Relaxed structures from a DFT study of the etch step (*Si)2(*SiBr)SiBr + H2O(g) → (*Si)2SiBr(OH) + *SiHBr (H2O breaking the Si-Si dimer bond) on Si(100)-(2×1), with one Br on each dimer atom

They can include metastable forms, forms that only their symmetry keeps from distorting, and reference structures, such as a clean host or a free molecule. Many lattices were held, and may come from another functional. Learned potentials proposed many of the starting structures, and made any amorphous part.

A slab (8 Br, 18 H, 1 O and 56 Si atoms), relaxed in r2SCAN+rVV10 with the first 32 atoms held:
83
Lattice="10.8715 0 0 0 10.8715 0 0 0 27.5" pbc="T T F"
H 0.806 0.806 6.004
H 6.24 0.804 6
H 1.912 1.912 6.004
H 7.349 1.914 6
H 3.524 3.524 6.004
H 8.958 3.522 6
H 4.63 4.63 6.004
H 10.067 4.632 6
H 0.804 6.24 6
H 6.242 6.242 6.004
H 1.914 7.349 6
H 7.348 7.348 6.004
H 3.522 8.958 6
H 8.959 8.959 6.004
H 4.632 10.067 6
H 10.066 10.066 6.004
Si 0 0 6.927
Si 5.436 0 6.927
Si 2.718 2.718 6.927
Si 8.154 2.718 6.927
Si 0 5.436 6.927
Si 5.436 5.436 6.927
Si 2.718 8.154 6.927
Si 8.154 8.154 6.927
Si 4.077 1.359 8.286
Si 9.513 1.359 8.286
Si 1.359 4.077 8.286
Si 6.795 4.077 8.286
Si 4.077 6.795 8.286
Si 9.513 6.795 8.286
Si 1.359 9.513 8.286
Si 6.795 9.513 8.286
Si 8.127 0.024 9.64
Si 5.454 2.697 9.641
Si 10.852 2.739 9.643
Si 8.181 5.413 9.638
Si 2.696 5.455 9.642
Si 0.023 8.127 9.639
Si 5.412 8.182 9.639
Si 2.738 10.852 9.642
Si 1.36 1.36 10.925
Si 4.074 4.075 10.924
Si 6.801 6.802 10.902
Si 9.508 9.509 10.907
Si 6.788 1.361 11.076
Si 9.517 4.076 11.077
Si 1.36 6.79 11.076
Si 4.074 9.519 11.078
Si 5.446 5.448 12.215
Si 8.154 8.154 12.232
Si 10.862 10.863 12.226
Si 2.716 2.717 12.258
Si 5.424 0.012 12.482
Si 8.148 2.722 12.465
Si 0.009 5.427 12.482
Si 2.719 8.151 12.467
Si 9.57 1.286 13.702
Si 6.718 4.152 13.699
Si 4.149 6.719 13.697
Si 9.448 6.857 13.712
Si 6.854 9.449 13.708
Si 1.284 9.573 13.706
Si 4.007 1.44 13.756
Si 1.438 4.009 13.751
Si 2.198 0.486 14.931
Si 0.481 2.203 14.926
Si 7.645 5.945 14.912
Si 5.94 7.649 14.909
Si 10.356 8.658 14.919
Si 8.653 10.36 14.914
Si 4.954 3.239 14.959
Si 3.232 4.958 14.959
Br 5.868 2.589 16.876
Br 10.542 2.755 16.943
Br 2.569 5.875 16.869
Br 8.14 5.513 17.034
Br 5.5 8.152 17.027
Br 2.74 10.55 16.95
Br 8.176 10.773 17.043
Br 10.756 8.194 17.054
O 2.885 2.886 17.293
H 3.107 1.999 17.606
H 1.979 3.037 17.592

A slab (8 Br, 18 H, 1 O and 56 Si atoms), relaxed in r2SCAN+rVV10 with the first 32 atoms held:
83
Lattice="10.8715 0 0 0 10.8715 0 0 0 27.5" pbc="T T F"
H 0.806 0.806 6.004
H 6.24 0.804 6
H 1.912 1.912 6.004
H 7.349 1.914 6
H 3.524 3.524 6.004
H 8.958 3.522 6
H 4.63 4.63 6.004
H 10.067 4.632 6
H 0.804 6.24 6
H 6.242 6.242 6.004
H 1.914 7.349 6
H 7.348 7.348 6.004
H 3.522 8.958 6
H 8.959 8.959 6.004
H 4.632 10.067 6
H 10.066 10.066 6.004
Si 0 0 6.927
Si 5.436 0 6.927
Si 2.718 2.718 6.927
Si 8.154 2.718 6.927
Si 0 5.436 6.927
Si 5.436 5.436 6.927
Si 2.718 8.154 6.927
Si 8.154 8.154 6.927
Si 4.077 1.359 8.286
Si 9.513 1.359 8.286
Si 1.359 4.077 8.286
Si 6.795 4.077 8.286
Si 4.077 6.795 8.286
Si 9.513 6.795 8.286
Si 1.359 9.513 8.286
Si 6.795 9.513 8.286
Si 8.135 0.018 9.637
Si 5.457 2.696 9.639
Si 10.862 2.743 9.642
Si 8.168 5.424 9.633
Si 0.024 8.129 9.646
Si 5.411 8.163 9.641
Si 2.73 10.858 9.631
Si 2.697 5.457 9.652
Si 1.376 1.371 10.933
Si 4.08 4.07 10.93
Si 6.78 6.776 10.935
Si 9.511 9.511 10.92
Si 9.539 4.119 11.046
Si 4.036 9.489 11.042
Si 6.798 1.358 11.062
Si 1.358 6.795 11.091
Si 0.012 0 12.232
Si 8.151 8.139 12.235
Si 2.742 2.72 12.277
Si 5.427 5.409 12.278
Si 8.2 2.747 12.399
Si 5.411 10.824 12.396
Si 10.87 5.456 12.506
Si 2.696 8.161 12.498
Si 4.02 1.322 13.688
Si 9.596 1.345 13.656
Si 1.433 4.014 13.746
Si 6.824 4.132 13.694
Si 4.135 6.731 13.739
Si 6.812 9.432 13.659
Si 9.448 6.914 13.772
Si 1.236 9.574 13.768
H 4.126 4.008 14.648
Si 8.537 10.495 14.797
Si 2.205 0.484 14.938
Si 0.512 2.211 14.935
Si 5.189 2.955 14.874
Si 7.661 5.948 14.941
Si 5.939 7.646 14.934
Si 10.21 8.813 14.986
Si 2.835 5.329 15.124
Br 1.336 6.739 16.041
O 3.444 4.811 16.561
Br 7.85 0.341 16.775
Br 0.055 2.745 17.046
Br 5.439 2.66 17.036
Br 8.189 5.402 17.028
Br 5.407 8.123 17.041
Br 2.725 10.795 17.023
Br 10.229 8.785 17.24
H 3.04 5.215 17.336

A slab (8 Br, 18 H, 1 O and 56 Si atoms), relaxed in r2SCAN+rVV10 with the first 32 atoms held:
83
Lattice="10.8715 0 0 0 10.8715 0 0 0 27.5" pbc="T T F"
H 0.806 0.806 6.004
H 6.24 0.804 6
H 1.912 1.912 6.004
H 7.349 1.914 6
H 3.524 3.524 6.004
H 8.958 3.522 6
H 4.63 4.63 6.004
H 10.067 4.632 6
H 0.804 6.24 6
H 6.242 6.242 6.004
H 1.914 7.349 6
H 7.348 7.348 6.004
H 3.522 8.958 6
H 8.959 8.959 6.004
H 4.632 10.067 6
H 10.066 10.066 6.004
Si 0 0 6.927
Si 5.436 0 6.927
Si 2.718 2.718 6.927
Si 8.154 2.718 6.927
Si 0 5.436 6.927
Si 5.436 5.436 6.927
Si 2.718 8.154 6.927
Si 8.154 8.154 6.927
Si 4.077 1.359 8.286
Si 9.513 1.359 8.286
Si 1.359 4.077 8.286
Si 6.795 4.077 8.286
Si 4.077 6.795 8.286
Si 9.513 6.795 8.286
Si 1.359 9.513 8.286
Si 6.795 9.513 8.286
Si 8.132 0.022 9.64
Si 5.457 2.696 9.64
Si 10.85 2.741 9.641
Si 8.176 5.414 9.64
Si 2.696 5.458 9.64
Si 0.021 8.131 9.64
Si 5.414 8.176 9.64
Si 2.74 10.85 9.64
Si 1.359 1.359 10.916
Si 4.078 4.078 10.918
Si 6.797 6.797 10.916
Si 9.511 9.513 10.917
Si 6.794 1.359 11.074
Si 9.513 4.077 11.073
Si 1.358 6.795 11.074
Si 4.077 9.513 11.073
Si -0.001 0.002 12.234
Si 2.717 2.72 12.234
Si 5.438 5.438 12.235
Si 8.153 8.155 12.238
Si 5.435 0 12.469
Si 8.152 2.719 12.469
Si 10.87 5.437 12.471
Si 2.717 8.154 12.469
Si 9.576 1.292 13.715
Si 4.011 1.426 13.714
Si 1.424 4.013 13.716
Si 6.731 4.146 13.716
Si 4.144 6.731 13.716
Si 9.445 6.861 13.72
Si 6.86 9.447 13.719
Si 1.289 9.579 13.714
Si 2.212 0.504 14.921
Si 0.503 2.212 14.919
Si 4.932 3.225 14.921
Si 3.223 4.933 14.921
Si 7.647 5.942 14.93
Si 5.939 7.651 14.93
Si 10.365 8.661 14.926
Si 8.655 10.37 14.928
Br 2.735 0.001 17.02
Br 8.144 0.02 17.024
Br 5.437 2.716 17.023
Br 10.855 2.736 17.018
Br 2.709 5.439 17.023
Br 8.164 5.428 17.025
Br 0.022 8.156 17.021
Br 5.421 8.165 17.024
H 2.996 3.009 18.597
H 2.032 2.112 19.345
O 2.783 2.697 19.484

A slab (8 Br, 18 H, 1 O and 56 Si atoms), relaxed in r2SCAN+rVV10 with the first 32 atoms held:
83
Lattice="10.8715 0 0 0 10.8715 0 0 0 27.5" pbc="T T F"
H 0.806 0.806 6.004
H 6.24 0.804 6
H 1.912 1.912 6.004
H 7.349 1.914 6
H 3.524 3.524 6.004
H 8.958 3.522 6
H 4.63 4.63 6.004
H 10.067 4.632 6
H 0.804 6.24 6
H 6.242 6.242 6.004
H 1.914 7.349 6
H 7.348 7.348 6.004
H 3.522 8.958 6
H 8.959 8.959 6.004
H 4.632 10.067 6
H 10.066 10.066 6.004
Si 0 0 6.927
Si 5.436 0 6.927
Si 2.718 2.718 6.927
Si 8.154 2.718 6.927
Si 0 5.436 6.927
Si 5.436 5.436 6.927
Si 2.718 8.154 6.927
Si 8.154 8.154 6.927
Si 4.077 1.359 8.286
Si 9.513 1.359 8.286
Si 1.359 4.077 8.286
Si 6.795 4.077 8.286
Si 4.077 6.795 8.286
Si 9.513 6.795 8.286
Si 1.359 9.513 8.286
Si 6.795 9.513 8.286
Si 8.127 0.024 9.639
Si 5.454 2.697 9.64
Si 10.852 2.74 9.643
Si 8.181 5.413 9.639
Si 2.696 5.455 9.641
Si 0.022 8.127 9.639
Si 5.412 8.183 9.638
Si 2.738 10.852 9.642
Si 1.359 1.359 10.924
Si 4.074 4.075 10.923
Si 6.801 6.802 10.901
Si 9.507 9.51 10.907
Si 6.789 1.361 11.076
Si 9.517 4.075 11.078
Si 1.359 6.791 11.075
Si 4.074 9.517 11.078
Si 5.445 5.448 12.213
Si 8.153 8.155 12.231
Si 10.861 10.865 12.226
Si 2.715 2.717 12.255
Si 5.425 0.011 12.479
Si 8.147 2.723 12.468
Si 0.009 5.429 12.481
Si 2.718 8.151 12.468
Si 9.57 1.287 13.706
Si 4.01 1.441 13.749
Si 1.438 4.011 13.75
Si 6.716 4.154 13.697
Si 4.148 6.718 13.698
Si 9.446 6.857 13.711
Si 6.854 9.449 13.71
Si 1.283 9.575 13.705
Si 2.202 0.488 14.927
Si 0.485 2.204 14.927
Si 7.643 5.946 14.911
Si 5.938 7.649 14.912
Si 10.354 8.659 14.917
Si 8.65 10.361 14.919
Si 4.955 3.235 14.96
Si 3.231 4.956 14.959
Br 5.872 2.578 16.87
Br 2.564 5.866 16.87
Br 10.571 2.736 16.957
Br 8.149 5.507 17.029
Br 5.496 8.15 17.031
Br 10.762 8.195 17.049
Br 2.737 10.569 16.954
Br 8.181 10.766 17.052
O 2.914 2.908 17.423
H 3.08 1.993 17.684
H 1.997 3.073 17.676

A slab (8 Br, 18 H, 1 O and 56 Si atoms), relaxed in r2SCAN+rVV10 with the first 32 atoms held:
83
Lattice="10.8715 0 0 0 10.8715 0 0 0 27.5" pbc="T T F"
H 0.806 0.806 6.004
H 6.24 0.804 6
H 1.912 1.912 6.004
H 7.349 1.914 6
H 3.524 3.524 6.004
H 8.958 3.522 6
H 4.63 4.63 6.004
H 10.067 4.632 6
H 0.804 6.24 6
H 6.242 6.242 6.004
H 1.914 7.349 6
H 7.348 7.348 6.004
H 3.522 8.958 6
H 8.959 8.959 6.004
H 4.632 10.067 6
H 10.066 10.066 6.004
Si 0 0 6.927
Si 5.436 0 6.927
Si 2.718 2.718 6.927
Si 8.154 2.718 6.927
Si 0 5.436 6.927
Si 5.436 5.436 6.927
Si 2.718 8.154 6.927
Si 8.154 8.154 6.927
Si 4.077 1.359 8.286
Si 9.513 1.359 8.286
Si 1.359 4.077 8.286
Si 6.795 4.077 8.286
Si 4.077 6.795 8.286
Si 9.513 6.795 8.286
Si 1.359 9.513 8.286
Si 6.795 9.513 8.286
Si 8.131 0.022 9.64
Si 5.458 2.696 9.641
Si 10.85 2.74 9.64
Si 8.176 5.414 9.641
Si 2.696 5.458 9.64
Si 0.022 8.132 9.64
Si 5.414 8.176 9.64
Si 2.741 10.849 9.641
Si 1.36 1.359 10.916
Si 4.077 4.077 10.916
Si 6.796 6.796 10.917
Si 9.513 9.512 10.917
Si 6.795 1.358 11.075
Si 9.513 4.077 11.075
Si 1.359 6.795 11.075
Si 4.077 9.512 11.075
Si 0 0 12.235
Si 2.718 2.718 12.237
Si 5.437 5.437 12.235
Si 8.154 8.154 12.238
Si 8.154 2.718 12.47
Si -0.001 5.437 12.471
Si 2.718 8.154 12.471
Si 5.437 10.87 12.472
Si 9.579 1.292 13.716
Si 4.013 1.425 13.718
Si 1.425 4.012 13.717
Si 6.73 4.144 13.715
Si 4.146 6.731 13.716
Si 9.446 6.861 13.719
Si 6.862 9.446 13.72
Si 1.291 9.578 13.716
Si 2.213 0.504 14.921
Si 0.505 2.213 14.923
Si 4.932 3.224 14.924
Si 3.225 4.933 14.921
Si 7.649 5.939 14.928
Si 5.942 7.649 14.929
Si 10.367 8.659 14.928
Si 8.659 10.368 14.928
Br 8.147 0.018 17.022
Br 5.458 2.72 17.022
Br 10.852 2.719 17.023
Br 8.166 5.419 17.021
Br 2.717 5.468 17.018
Br 0.013 8.147 17.023
Br 5.432 8.164 17.025
Br 2.724 10.84 17.018
H 2.21 3.256 18.842
H 3.188 2.114 18.944
O 2.713 2.75 19.489

A slab (8 Br, 18 H, 1 O and 56 Si atoms), relaxed in r2SCAN+rVV10 with the first 32 atoms held:
83
Lattice="10.8715 0 0 0 10.8715 0 0 0 27.5" pbc="T T F"
H 0.806 0.806 6.004
H 6.24 0.804 6
H 1.912 1.912 6.004
H 7.349 1.914 6
H 3.524 3.524 6.004
H 8.958 3.522 6
H 4.63 4.63 6.004
H 10.067 4.632 6
H 0.804 6.24 6
H 6.242 6.242 6.004
H 1.914 7.349 6
H 7.348 7.348 6.004
H 3.522 8.958 6
H 8.959 8.959 6.004
H 4.632 10.067 6
H 10.066 10.066 6.004
Si 0 0 6.927
Si 5.436 0 6.927
Si 2.718 2.718 6.927
Si 8.154 2.718 6.927
Si 0 5.436 6.927
Si 5.436 5.436 6.927
Si 2.718 8.154 6.927
Si 8.154 8.154 6.927
Si 4.077 1.359 8.286
Si 9.513 1.359 8.286
Si 1.359 4.077 8.286
Si 6.795 4.077 8.286
Si 4.077 6.795 8.286
Si 9.513 6.795 8.286
Si 1.359 9.513 8.286
Si 6.795 9.513 8.286
Si 8.137 0.017 9.635
Si 5.456 2.697 9.638
Si 10.864 2.744 9.641
Si 8.167 5.424 9.634
Si 0.025 8.127 9.647
Si 5.41 8.162 9.641
Si 2.73 10.858 9.634
Si 2.696 5.458 9.653
Si 1.378 1.374 10.936
Si 4.08 4.072 10.931
Si 6.778 6.775 10.936
Si 9.512 9.511 10.919
Si 9.546 4.123 11.042
Si 4.031 9.48 11.044
Si 6.797 1.357 11.058
Si 1.359 6.796 11.095
Si 0.013 0.001 12.23
Si 8.149 8.139 12.231
Si 2.737 2.734 12.283
Si 5.421 5.412 12.283
Si 8.209 2.743 12.385
Si 5.41 10.818 12.386
Si 0.001 5.458 12.51
Si 2.697 8.15 12.513
Si 4.01 1.308 13.675
Si 9.595 1.342 13.652
Si 6.847 4.139 13.675
Si 6.807 9.428 13.653
Si 1.433 4.023 13.767
Si 4.129 6.712 13.768
Si 9.448 6.921 13.77
Si 1.23 9.574 13.768
H 4.159 4.005 14.734
Si 5.216 2.937 14.82
Si 8.521 10.5 14.791
Si 2.196 0.485 14.938
Si 0.502 2.212 14.937
Si 7.665 5.954 14.94
Si 5.938 7.646 14.939
Si 10.199 8.824 14.987
Si 2.799 5.347 15.187
Br 1.341 6.821 16.009
O 3.233 4.896 16.691
Br 7.797 0.351 16.76
H 3.906 4.223 16.876
Br 0.027 2.725 17.045
Br 5.448 2.705 17.031
Br 8.203 5.404 17.023
Br 5.425 8.116 17.047
Br 2.744 10.814 17.021
Br 10.217 8.815 17.241
